Relaxed structures from a DFT study of these cases:
- bis(cyclopentadienyl)dihydridomolybdenum adsorbed on a full inhibitor layer of aniline (bound by aniline + OH* → C6H6N* + H2O; 4.5 per nm²) on amorphous Al2O3 with 7.2 OH per nm²
- the reaction [C6H5N]H* + MoCp2H2 → [C6H5N]MoH(C5H5)2* + H2 (MoCp2H2 = bis(cyclopentadienyl)dihydridomolybdenum) at a full inhibitor layer of aniline (bound by aniline + OH* → C6H6N* + H2O; 4.5 per nm²) on amorphous Al2O3 with 7.2 OH per nm²
- the reaction O-H* + MoCp2H2 → O-MoH2(C5H5)* + CpH (MoCp2H2 = bis(cyclopentadienyl)dihydridomolybdenum) at a full inhibitor layer of aniline (bound by aniline + OH* → C6H6N* + H2O; 4.5 per nm²) on amorphous Al2O3 with 7.2 OH per nm²
- bis(cyclopentadienyl)dihydridomolybdenum adsorbed on a full inhibitor layer of aniline (bound by aniline + OH* → C6H6N* + H2O; 4.5 per nm²), less one molecule per cell, on amorphous Al2O3 with 7.2 OH per nm²
- the reaction [C6H6N]* + MoCp2H2 → H* + [C6H6N]MoH(C5H5)2 (MoCp2H2 = bis(cyclopentadienyl)dihydridomolybdenum) at a full inhibitor layer of aniline (bound by aniline + OH* → C6H6N* + H2O; 4.5 per nm²), less one molecule per cell, on amorphous Al2O3 with 7.2 OH per nm²
- the reaction O-H* + MoCp2H2 → O-MoH2(C5H5)* + CpH (MoCp2H2 = bis(cyclopentadienyl)dihydridomolybdenum) at a full inhibitor layer of aniline (bound by aniline + OH* → C6H6N* + H2O; 4.5 per nm²), less one molecule per cell, on amorphous Al2O3 with 7.2 OH per nm²

They can include metastable forms and reference structures, such as a clean host or a free molecule. Learned potentials proposed many of the starting structures, and made any amorphous part.

A slab (Al36C34H46MoN4O57), relaxed in r2SCAN+rVV10 with the first 52 atoms held:
178
Lattice="10.3634 0 0 -0.0736 10.699 0 0 0 32.5" pbc="T T F"
H 0.559 4.656 6
H 9.607 0.713 6.199
H 5.632 10.403 6.731
O 0.467 5.129 6.829
O 9.748 10.666 6.761
H 9.216 6.821 7.071
O 5.081 10.394 7.52
H 5.85 3.325 7.611
H 1.074 0.032 7.696
O 8.667 6.339 7.703
O 9.895 2.857 7.856
O 7.309 9.059 7.923
O 7.394 1.112 8.008
O 5.21 2.731 8.013
O 2.407 3.369 8.13
Al 9.449 4.684 8.081
Al 1.776 5.05 8.104
O 2.843 6.349 8.106
Al 8.641 10.293 8.097
O 1.708 0.529 8.281
Al 1.059 2.227 8.485
Al 5.694 1.061 8.626
O 7.882 4.029 8.639
O 9.609 8.793 8.656
Al 8.473 2.212 8.85
Al 5.698 9.097 8.78
Al 8.071 7.672 8.858
O 3.776 9.044 9.201
Al 3.864 3.176 9.336
O 0.419 4.942 9.326
O 9.387 0.712 9.424
Al 3.141 7.388 9.432
O 4.031 1.361 9.509
O 6.329 7.542 9.528
Al 2.936 10.63 9.5
O 5.972 10.427 9.972
Al 6.879 4.149 10.114
O 0.801 2.328 10.245
O 5.134 4.168 10.174
Al 10.305 8.272 10.16
O 1.593 7.613 10.329
O 9.011 7.104 10.36
O 7.605 2.534 10.503
O 2.728 4.054 10.619
Al 0.226 0.58 10.739
O 4.096 6.629 10.674
Al 0.954 4.024 10.781
O 1.936 10.629 10.955
O 7.274 5.504 11.122
Al 5.875 6.843 11.183
O 9.971 9.604 11.252
Al 4.009 4.947 11.604
Al 5.86 10.104 11.641
Al 8.896 5.923 11.707
O 10.071 4.542 11.959
Al 7.995 1.8 12.09
Al 2.003 7.293 12.084
O 9.72 1.315 12.212
O 6.361 8.455 12.222
O 4.372 10.553 12.516
O 6.863 0.526 12.598
O 2.49 5.664 12.554
O 5.245 5.948 12.608
O 0.294 7.432 12.658
Al 2.531 10.402 12.685
O 4.466 3.578 12.777
Al 10.102 9.132 12.9
O 2.73 8.557 13.088
O 7.575 3.106 13.152
O 2.305 1.423 13.334
O 8.634 5.918 13.507
O 0.865 10.25 13.543
Al 0.337 1.225 13.745
Al 5.987 3.378 13.737
Al 3.511 2.536 13.806
Al 9.73 4.347 13.841
Al 7.104 8.536 13.913
O 8.843 8.58 13.947
Al 5.418 0.226 14.026
Al 2.279 5.41 14.283
Al 5.161 6.175 14.307
O 0.247 2.888 14.406
Al 9.966 7.042 14.437
O 5.087 1.911 14.48
O 0.583 5.518 14.527
O 2.614 3.736 14.79
O 3.52 6.581 14.838
O 6.52 7.147 14.788
H 1.656 3.364 14.855
O 6.026 4.722 14.899
O 6.68 10.017 14.861
O 9.362 0.891 14.977
Al 2.866 8.332 14.983
O 4.046 9.863 14.952
Al 7.648 5.613 15.095
O 1.003 8.027 15.184
O 8.639 4.135 15.326
Al 8.08 0.055 15.848
Al 9.255 2.542 15.824
H 6.748 2.12 15.87
O 8.884 6.701 15.877
H 4.293 9.827 15.89
H 1.826 1.516 16.061
H 0.85 8.242 16.114
N 7.45 1.745 16.503
H 2.871 5.787 16.828
H 9.179 6.618 16.794
N 3.013 8.506 16.874
H 3.981 0.866 17.028
C 1.949 1.526 17.139
H 5.548 3.508 17.079
N 8.747 9.735 17.15
H 2.947 9.455 17.235
H 6.255 8.8 17.315
N 10.12 2.542 17.437
H 9.704 9.996 17.367
C 3.16 1.126 17.69
C 6.99 2.092 17.814
C 2.647 6.243 17.78
C 6.997 8.211 17.847
C 2.727 7.642 17.928
C 8.332 8.647 17.881
C 0.907 2.012 17.955
C 5.993 3.059 17.961
H 9.529 2.885 18.187
H 5.59 6.684 18.356
C 6.627 7.004 18.421
C 9.253 7.883 18.626
H 2.273 4.346 18.686
H 10.283 8.219 18.717
H 8.296 0.741 18.859
C 2.331 5.417 18.851
C 7.542 1.511 18.96
C 3.364 1.113 19.064
C 7.565 6.212 19.084
C 5.561 3.441 19.224
C 8.872 6.678 19.205
C 2.497 8.153 19.222
H 4.771 4.18 19.311
C 1.118 1.961 19.35
H 2.56 9.228 19.377
H 4.319 0.82 19.477
H 7.275 5.264 19.517
H 9.617 6.101 19.743
C 2.317 1.522 19.886
H 0.325 2.309 20.005
H 5.135 9.109 20.031
C 2.099 5.943 20.116
C 7.112 1.911 20.22
C 2.197 7.322 20.29
C 6.127 2.881 20.363
H 1.86 5.291 20.948
H 7.641 8.606 20.897
H 2.443 1.525 20.963
H 4.87 5.937 20.995
C 5.567 9.44 20.962
H 7.539 1.437 21.095
H 5.793 3.187 21.348
H 2.048 7.761 21.269
C 6.894 9.175 21.43
H 7.435 6.279 21.795
C 4.937 10.26 21.937
H 3.922 10.621 21.892
C 5.215 6.096 22.005
C 6.569 6.284 22.436
C 7.068 9.823 22.698
Mo 5.488 8.191 22.865
H 3.82 8.409 22.867
C 5.848 10.493 22.994
H 3.324 6.055 23.178
C 4.398 6.144 23.164
H 7.963 9.842 23.298
H 5.717 0.364 23.885
C 6.576 6.462 23.857
C 5.223 6.373 24.292
H 5.147 8.739 24.42
H 7.44 6.582 24.491
H 4.88 6.479 25.307

A slab (Al36C24H34N4O57), relaxed in r2SCAN+rVV10 with the first 52 atoms held:
155
Lattice="10.3634 0 0 -0.0736 10.699 0 0 0 30" pbc="T T F"
H 0.559 4.656 6
H 9.607 0.713 6.199
H 5.632 10.403 6.731
O 0.467 5.129 6.829
O 9.748 10.666 6.761
H 9.216 6.821 7.071
O 5.081 10.394 7.52
H 5.85 3.325 7.611
H 1.074 0.032 7.696
O 8.667 6.339 7.703
O 9.895 2.857 7.856
O 7.309 9.059 7.923
O 7.394 1.112 8.008
O 5.21 2.731 8.013
O 2.407 3.369 8.13
Al 9.449 4.684 8.081
Al 1.776 5.05 8.104
O 2.843 6.349 8.106
Al 8.641 10.293 8.097
O 1.708 0.529 8.281
Al 1.059 2.227 8.485
Al 5.694 1.061 8.626
O 7.882 4.029 8.639
O 9.609 8.793 8.656
Al 8.473 2.212 8.85
Al 5.698 9.097 8.78
Al 8.071 7.672 8.858
O 3.776 9.044 9.201
Al 3.864 3.176 9.336
O 0.419 4.942 9.326
O 9.387 0.712 9.424
Al 3.141 7.388 9.432
O 4.031 1.361 9.509
O 6.329 7.542 9.528
Al 2.936 10.63 9.5
O 5.972 10.427 9.972
Al 6.879 4.149 10.114
O 0.801 2.328 10.245
O 5.134 4.168 10.174
Al 10.305 8.272 10.16
O 1.593 7.613 10.329
O 9.011 7.104 10.36
O 7.605 2.534 10.503
O 2.728 4.054 10.619
Al 0.226 0.58 10.739
O 4.096 6.629 10.674
Al 0.954 4.024 10.781
O 1.936 10.629 10.955
O 7.274 5.504 11.122
Al 5.875 6.843 11.183
O 9.971 9.604 11.252
Al 4.009 4.947 11.604
Al 5.861 10.11 11.639
Al 8.899 5.921 11.705
O 10.063 4.531 11.953
Al 8.002 1.804 12.088
Al 1.998 7.282 12.078
O 9.723 1.304 12.222
O 6.357 8.458 12.22
O 4.372 10.562 12.509
O 6.859 0.545 12.582
O 2.49 5.661 12.565
O 5.245 5.958 12.616
O 0.281 7.415 12.642
Al 2.536 10.404 12.678
O 4.48 3.581 12.781
Al 10.103 9.12 12.897
O 2.729 8.555 13.068
O 7.604 3.11 13.168
O 2.312 1.418 13.347
O 8.623 5.897 13.506
O 0.875 10.232 13.539
Al 6.003 3.383 13.746
Al 0.343 1.201 13.757
Al 3.519 2.54 13.809
Al 9.7 4.313 13.833
Al 7.095 8.542 13.906
O 8.837 8.571 13.938
Al 5.416 0.233 14.02
Al 2.263 5.421 14.3
Al 5.162 6.185 14.317
O 0.225 2.861 14.407
Al 9.952 7.01 14.419
O 5.098 1.919 14.486
O 0.558 5.488 14.519
O 2.619 3.743 14.791
O 6.52 7.163 14.815
O 6.687 10.037 14.828
H 1.677 3.368 14.884
O 6.036 4.732 14.905
O 3.517 6.589 14.851
Al 2.854 8.348 14.949
O 4.068 9.851 14.93
O 9.405 0.832 15.026
Al 7.663 5.618 15.113
O 0.995 7.982 15.148
O 8.647 4.135 15.355
Al 9.292 2.525 15.838
Al 8.09 0.008 15.856
H 6.78 2.084 15.916
O 8.892 6.723 15.92
H 4.297 9.788 15.875
H 1.901 1.518 16.036
H 0.899 8.024 16.111
H 8.595 7.56 16.325
N 7.499 1.71 16.534
N 2.921 8.614 16.828
H 4.082 0.919 16.974
C 2.044 1.551 17.111
H 5.774 3.637 17.139
H 3.275 5.959 17.063
N 8.491 9.424 17.069
H 2.729 9.576 17.099
H 9.469 9.354 17.332
N 10.195 2.529 17.433
C 3.271 1.18 17.648
H 5.918 9.988 17.565
C 7.113 2.114 17.85
C 2.665 6.398 17.841
C 2.441 7.788 17.839
C 1.003 2.026 17.935
C 6.214 3.17 18.015
C 7.668 8.816 18.033
H 9.631 2.899 18.19
C 6.321 9.175 18.166
H 2.358 4.522 18.818
H 9.206 7.503 18.77
H 8.357 0.685 18.864
C 2.17 5.591 18.855
C 8.167 7.803 18.864
C 1.718 8.326 18.924
C 3.494 1.178 19.019
C 7.663 1.508 18.981
H 1.555 9.401 18.965
C 5.503 8.543 19.092
H 4.467 8.847 19.18
C 1.239 1.992 19.328
C 5.874 3.618 19.284
H 4.459 0.898 19.423
H 5.172 4.438 19.388
C 7.343 7.173 19.785
C 2.45 1.573 19.852
C 1.457 6.137 19.918
C 1.25 7.513 19.947
C 6.005 7.534 19.905
H 0.447 2.328 19.992
C 7.318 1.961 20.248
C 6.428 3.018 20.409
H 7.753 6.384 20.406
H 5.359 7.041 20.621
H 1.082 5.504 20.712
H 0.707 7.963 20.771
H 2.589 1.57 20.927
H 7.745 1.472 21.116
H 6.162 3.364 21.4

A slab (Al36C24H34N4O57), relaxed in r2SCAN+rVV10 with the first 52 atoms held:
155
Lattice="10.3634 0 0 -0.0736 10.699 0 0 0 30" pbc="T T F"
H 0.559 4.656 6
H 9.607 0.713 6.199
H 5.632 10.403 6.731
O 0.467 5.129 6.829
O 9.748 10.666 6.761
H 9.216 6.821 7.071
O 5.081 10.394 7.52
H 5.85 3.325 7.611
H 1.074 0.032 7.696
O 8.667 6.339 7.703
O 9.895 2.857 7.856
O 7.309 9.059 7.923
O 7.394 1.112 8.008
O 5.21 2.731 8.013
O 2.407 3.369 8.13
Al 9.449 4.684 8.081
Al 1.776 5.05 8.104
O 2.843 6.349 8.106
Al 8.641 10.293 8.097
O 1.708 0.529 8.281
Al 1.059 2.227 8.485
Al 5.694 1.061 8.626
O 7.882 4.029 8.639
O 9.609 8.793 8.656
Al 8.473 2.212 8.85
Al 5.698 9.097 8.78
Al 8.071 7.672 8.858
O 3.776 9.044 9.201
Al 3.864 3.176 9.336
O 0.419 4.942 9.326
O 9.387 0.712 9.424
Al 3.141 7.388 9.432
O 4.031 1.361 9.509
O 6.329 7.542 9.528
Al 2.936 10.63 9.5
O 5.972 10.427 9.972
Al 6.879 4.149 10.114
O 0.801 2.328 10.245
O 5.134 4.168 10.174
Al 10.305 8.272 10.16
O 1.593 7.613 10.329
O 9.011 7.104 10.36
O 7.605 2.534 10.503
O 2.728 4.054 10.619
Al 0.226 0.58 10.739
O 4.096 6.629 10.674
Al 0.954 4.024 10.781
O 1.936 10.629 10.955
O 7.274 5.504 11.122
Al 5.875 6.843 11.183
O 9.971 9.604 11.252
Al 4.009 4.947 11.604
Al 5.863 10.109 11.638
Al 8.901 5.921 11.707
O 10.065 4.531 11.955
Al 8.003 1.804 12.088
Al 1.997 7.283 12.078
O 9.723 1.305 12.222
O 6.358 8.456 12.219
O 4.374 10.558 12.509
O 6.861 0.542 12.582
O 2.49 5.662 12.566
O 5.244 5.958 12.617
O 0.28 7.413 12.643
Al 2.536 10.402 12.679
O 4.48 3.579 12.779
Al 10.103 9.119 12.897
O 2.728 8.554 13.069
O 7.603 3.11 13.166
O 2.313 1.417 13.344
O 8.622 5.896 13.509
O 0.875 10.231 13.538
Al 6.003 3.382 13.744
Al 0.341 1.2 13.757
Al 3.519 2.539 13.806
Al 9.701 4.312 13.836
Al 7.094 8.54 13.906
O 8.837 8.57 13.939
Al 5.413 0.231 14.021
Al 2.263 5.421 14.299
Al 5.161 6.184 14.317
O 0.225 2.86 14.407
Al 9.95 7.009 14.423
O 5.098 1.918 14.485
O 0.559 5.488 14.521
O 2.62 3.743 14.789
O 6.52 7.161 14.815
O 6.684 10.034 14.829
H 1.679 3.367 14.882
O 6.036 4.731 14.905
O 3.516 6.59 14.852
O 4.059 9.857 14.932
O 9.402 0.83 15.022
Al 2.852 8.348 14.951
Al 7.663 5.615 15.114
O 0.992 7.985 15.15
O 8.648 4.132 15.356
Al 9.292 2.521 15.838
Al 8.09 0.005 15.854
H 6.784 2.081 15.915
O 8.891 6.721 15.923
H 4.279 9.802 15.879
H 1.904 1.521 16.02
H 0.891 8.04 16.111
H 8.596 7.559 16.329
N 7.501 1.708 16.534
N 2.92 8.612 16.829
H 4.091 0.928 16.945
C 2.049 1.547 17.095
H 5.78 3.637 17.139
H 3.263 5.956 17.052
N 8.496 9.423 17.068
H 2.732 9.575 17.102
H 9.476 9.37 17.329
N 10.198 2.515 17.432
H 5.907 9.93 17.537
C 3.281 1.179 17.625
C 2.666 6.395 17.84
C 2.45 7.786 17.845
C 1.01 2.013 17.926
C 7.116 2.112 17.85
C 6.221 3.172 18.015
C 7.685 8.819 18.044
H 9.634 2.873 18.195
C 6.329 9.148 18.164
H 2.36 4.517 18.813
H 9.251 7.56 18.813
H 8.357 0.68 18.866
C 2.179 5.587 18.856
C 8.206 7.838 18.899
C 1.741 8.324 18.939
C 3.51 1.17 18.995
C 7.666 1.505 18.981
H 1.583 9.4 18.985
C 5.526 8.523 19.107
H 4.482 8.804 19.185
C 1.251 1.969 19.318
C 5.887 3.625 19.284
H 4.478 0.894 19.392
H 5.19 4.448 19.387
C 2.467 1.554 19.834
C 7.397 7.216 19.838
C 1.479 6.133 19.927
C 6.051 7.55 19.949
H 0.461 2.297 19.988
C 1.28 7.51 19.964
C 7.326 1.964 20.248
C 6.443 3.027 20.408
H 7.825 6.455 20.481
H 1.105 5.499 20.721
H 5.417 7.064 20.681
H 0.743 7.958 20.793
H 2.611 1.547 20.909
H 7.755 1.478 21.117
H 6.183 3.378 21.399

A slab (Al36C18H29N3O57), relaxed in r2SCAN+rVV10 with the first 52 atoms held:
143
Lattice="10.3634 0 0 -0.0736 10.699 0 0 0 32.5" pbc="T T F"
H 0.559 4.656 6
H 9.607 0.713 6.199
H 5.632 10.403 6.731
O 0.467 5.129 6.829
O 9.748 10.666 6.761
H 9.216 6.821 7.071
O 5.081 10.394 7.52
H 5.85 3.325 7.611
H 1.074 0.032 7.696
O 8.667 6.339 7.703
O 9.895 2.857 7.856
O 7.309 9.059 7.923
O 7.394 1.112 8.008
O 5.21 2.731 8.013
O 2.407 3.369 8.13
Al 9.449 4.684 8.081
Al 1.776 5.05 8.104
O 2.843 6.349 8.106
Al 8.641 10.293 8.097
O 1.708 0.529 8.281
Al 1.059 2.227 8.485
Al 5.694 1.061 8.626
O 7.882 4.029 8.639
O 9.609 8.793 8.656
Al 8.473 2.212 8.85
Al 5.698 9.097 8.78
Al 8.071 7.672 8.858
O 3.776 9.044 9.201
Al 3.864 3.176 9.336
O 0.419 4.942 9.326
O 9.387 0.712 9.424
Al 3.141 7.388 9.432
O 4.031 1.361 9.509
O 6.329 7.542 9.528
Al 2.936 10.63 9.5
O 5.972 10.427 9.972
Al 6.879 4.149 10.114
O 0.801 2.328 10.245
O 5.134 4.168 10.174
Al 10.305 8.272 10.16
O 1.593 7.613 10.329
O 9.011 7.104 10.36
O 7.605 2.534 10.503
O 2.728 4.054 10.619
Al 0.226 0.58 10.739
O 4.096 6.629 10.674
Al 0.954 4.024 10.781
O 1.936 10.629 10.955
O 7.274 5.504 11.122
Al 5.875 6.843 11.183
O 9.971 9.604 11.252
Al 4.009 4.947 11.604
Al 5.873 10.104 11.633
Al 8.896 5.928 11.699
O 10.053 4.537 11.943
Al 8.011 1.81 12.085
Al 2.001 7.277 12.09
O 9.735 1.316 12.226
O 6.373 8.451 12.205
O 4.383 10.541 12.495
O 6.868 0.547 12.574
O 2.499 5.663 12.576
O 5.237 5.966 12.628
O 0.275 7.41 12.643
O 4.509 3.547 12.734
Al 2.546 10.402 12.679
Al 10.104 9.111 12.894
O 2.715 8.561 13.084
O 7.625 3.122 13.16
O 2.338 1.397 13.372
O 8.616 5.903 13.505
O 0.862 10.23 13.547
Al 0.38 1.204 13.743
Al 6.006 3.378 13.723
Al 3.514 2.583 13.837
Al 9.685 4.337 13.807
Al 7.09 8.514 13.889
O 8.835 8.576 13.943
Al 5.424 0.242 13.994
O 0.35 2.919 14.303
Al 2.286 5.367 14.322
Al 5.133 6.168 14.338
Al 9.96 7.009 14.429
O 5.119 1.916 14.478
O 0.56 5.49 14.509
H 1.272 3.254 14.629
O 2.686 3.759 14.799
O 6.509 7.15 14.812
O 6.697 10.021 14.798
O 6.045 4.719 14.899
O 3.497 6.609 14.893
O 4.096 9.843 14.923
O 9.401 0.969 15
Al 2.834 8.358 14.973
Al 7.647 5.611 15.098
O 0.975 8.004 15.159
O 8.659 4.112 15.328
Al 8.125 0.003 15.757
H 6.734 2.03 15.937
O 8.889 6.684 15.921
H 4.365 9.831 15.853
Al 9.165 2.545 15.995
H 0.821 8.147 16.103
H 8.626 7.489 16.395
N 7.46 1.649 16.544
N 2.863 8.729 16.843
H 1.941 6.182 16.944
N 8.684 9.521 16.992
H 6.073 8.966 17.056
H 3.029 9.69 17.122
H 4.937 2.218 17.168
H 10.177 2.584 17.21
H 9.657 9.652 17.248
C 6.88 1.605 17.855
C 1.908 6.722 17.882
C 2.364 8.053 17.948
C 6.62 8.615 17.924
C 5.525 1.895 18.023
C 7.999 8.853 18.017
H 8.698 1.018 18.833
H 4.886 7.747 18.823
H 1.089 5.045 18.915
C 5.953 7.914 18.919
C 7.643 1.23 18.958
C 1.436 6.067 19.012
C 8.686 8.355 19.13
H 9.759 8.509 19.207
C 2.308 8.685 19.207
C 4.936 1.784 19.276
H 2.671 9.706 19.294
H 3.885 2.022 19.394
C 6.642 7.43 20.025
C 8.012 7.654 20.118
C 7.044 1.111 20.204
C 1.406 6.701 20.247
C 1.85 8.018 20.331
C 5.691 1.379 20.37
H 6.119 6.879 20.797
H 8.571 7.275 20.966
H 7.643 0.797 21.05
H 1.046 6.181 21.126
H 5.23 1.282 21.345
H 1.841 8.536 21.284

A molecule (C16H17MoN), relaxed in r2SCAN+rVV10:
35
C16H17MoN
N 0.844 -0.817 0.36
C 0.536 -1.697 -0.638
C 1.221 -2.929 -0.748
C 0.927 -3.833 -1.752
C -0.061 -3.559 -2.697
C -0.746 -2.353 -2.604
C -0.461 -1.437 -1.601
H 1.583 -1.172 0.95
H 1.995 -3.161 -0.021
H 1.477 -4.767 -1.801
H -0.288 -4.268 -3.482
H -1.519 -2.116 -3.327
H -1.005 -0.503 -1.547
Mo 0.076 1.049 0.862
C 1.588 1.533 -0.931
C 0.307 2.02 -1.256
C -0.031 3.006 -0.269
C 1.035 3.091 0.674
C 2.037 2.161 0.25
H 2.089 0.726 -1.441
H -0.278 1.738 -2.116
H -0.916 3.618 -0.278
H 1.115 3.775 1.502
H 2.975 1.976 0.745
C -2.18 0.422 0.898
C -1.532 -0.476 1.767
C -0.923 0.248 2.814
C -1.211 1.638 2.626
C -1.999 1.738 1.443
H -2.746 0.157 0.02
H -1.424 -1.534 1.592
H -0.343 -0.173 3.618
H -0.946 2.437 3.299
H -2.437 2.64 1.051
H 1.243 0.821 2.038
